Relaxed crystal structures

SbPS4 (P-1), relaxed in r2SCAN+rVV10:
{"group": "P-1", "cell": {"a": 6.322, "b": 13.014, "c": 22.477, "alpha": 89.91, "beta": 90.07, "gamma": 93.39}, "sites": [["Sb", "2i", 0.085, 0.4965, 0.3203], ["Sb", "2i", 0.1194, 0.773, 0.0878], ["Sb", "2i", 0.1436, 0.9837, 0.342], ["Sb", "2i", 0.3522, 0.9945, 0.8212], ["Sb", "2i", 0.385, 0.2706, 0.5869], ["Sb", "2i", 0.4142, 0.4834, 0.8418], ["P", "2i", 0.066, 0.4323, 0.1751], ["P", "2i", 0.114, 0.7965, 0.4467], ["P", "2i", 0.1411, 0.023, 0.1287], ["P", "2i", 0.3572, 0.9337, 0.6752], ["P", "2i", 0.3999, 0.2946, 0.9451], ["P", "2i", 0.4267, 0.5197, 0.6295], ["S", "2i", 0.0066, 0.5787, 0.1997], ["S", "2i", 0.0317, 0.76, 0.3612], ["S", "2i", 0.0502, 0.9126, 0.1895], ["S", "2i", 0.1194, 0.9032, 0.8997], ["S", "2i", 0.1548, 0.1983, 0.5022], ["S", "2i", 0.1578, 0.9253, 0.6037], ["S", "2i", 0.189, 0.1911, 0.9845], ["S", "2i", 0.2133, 0.6468, 0.8476], ["S", "2i", 0.2424, 0.6308, 0.6615], ["S", "2i", 0.1953, 0.8671, 0.7469], ["S", "2i", 0.2645, 0.4458, 0.5601], ["S", "2i", 0.2671, 0.4364, 0.943], ["S", "2i", 0.211, 0.3665, 0.2474], ["S", "2i", 0.282, 0.938, 0.4431], ["S", "2i", 0.2838, 0.9471, 0.0599], ["S", "2i", 0.2626, 0.424, 0.1036], ["S", "2i", 0.301, 0.6949, 0.4873], ["S", "2i", 0.2962, 0.4068, 0.3998], ["S", "2i", 0.3539, 0.1345, 0.1595], ["S", "2i", 0.3331, 0.7017, 0.0025], ["S", "2i", 0.3852, 0.1469, 0.348], ["S", "2i", 0.4526, 0.0795, 0.7004], ["S", "2i", 0.4726, 0.2599, 0.8594], ["S", "2i", 0.4906, 0.409, 0.6901]]}

Li3Sb17S27 (P1), relaxed in r2SCAN+rVV10:
{"group": "P1", "cell": {"a": 8.767, "b": 8.868, "c": 15.44, "alpha": 105.04, "beta": 95.88, "gamma": 95.64}, "sites": [["Li", "1a", 0, 0, 0], ["Li", "1a", 0.3384, 0.3527, 0.0018], ["Li", "1a", 0.6944, 0.7053, -0.0063], ["Sb", "1a", 0.0479, 0.5665, 0.8847], ["Sb", "1a", 0.0642, 0.1998, 0.2972], ["Sb", "1a", 0.152, 0.8619, 0.417], ["Sb", "1a", 0.237, 0.5303, 0.5696], ["Sb", "1a", 0.3181, 0.7861, 0.1177], ["Sb", "1a", 0.3012, 0.1885, 0.685], ["Sb", "1a", 0.3692, 0.9034, 0.8815], ["Sb", "1a", 0.4609, 0.1836, 0.4114], ["Sb", "1a", 0.5608, 0.8511, 0.5729], ["Sb", "1a", 0.6347, 0.1512, 0.1015], ["Sb", "1a", 0.6582, 0.5094, 0.6838], ["Sb", "1a", 0.7293, 0.8211, 0.2946], ["Sb", "1a", 0.7059, 0.237, 0.8771], ["Sb", "1a", 0.8018, 0.4949, 0.404], ["Sb", "1a", 0.8852, 0.1782, 0.5661], ["Sb", "1a", 0.9697, 0.8381, 0.6871], ["Sb", "1a", 1.0007, 0.4785, 0.1157], ["S", "1a", 0.0257, 0.1847, 0.7191], ["S", "1a", 0.0259, 0.3266, 0.9571], ["S", "1a", 0.0667, 0.8706, 0.8524], ["S", "1a", 0.0698, 0.4957, 0.362], ["S", "1a", 0.1686, 0.1536, 0.4833], ["S", "1a", 0.2715, 0.8171, 0.6357], ["S", "1a", 0.2911, 0.5246, 0.1521], ["S", "1a", 0.338, 0.0712, 0.0308], ["S", "1a", 0.337, 0.2163, 0.2687], ["S", "1a", 0.3426, 0.4846, 0.7198], ["S", "1a", 0.3596, 0.6588, 0.9588], ["S", "1a", 0.3954, 0.2037, 0.8454], ["S", "1a", 0.4151, 0.8852, 0.366], ["S", "1a", 0.4985, 0.5555, 0.5065], ["S", "1a", 0.6331, 0.2043, 0.6339], ["S", "1a", 0.6257, 0.8273, 0.1413], ["S", "1a", 0.6544, 0.3832, 0.0288], ["S", "1a", 0.677, 0.5308, 0.2616], ["S", "1a", 0.6861, 0.8499, 0.7263], ["S", "1a", 0.6949, 0.9842, 0.9585], ["S", "1a", 0.734, 0.5251, 0.8504], ["S", "1a", 0.7307, 0.2009, 0.3566], ["S", "1a", 0.8305, 0.8756, 0.5089], ["S", "1a", 0.9353, 0.5343, 0.6387], ["S", "1a", 0.9704, 0.1921, 0.1375], ["S", "1a", 0.9999, 0.7291, 0.0325], ["S", "1a", 1.0112, 0.841, 0.2637]]}
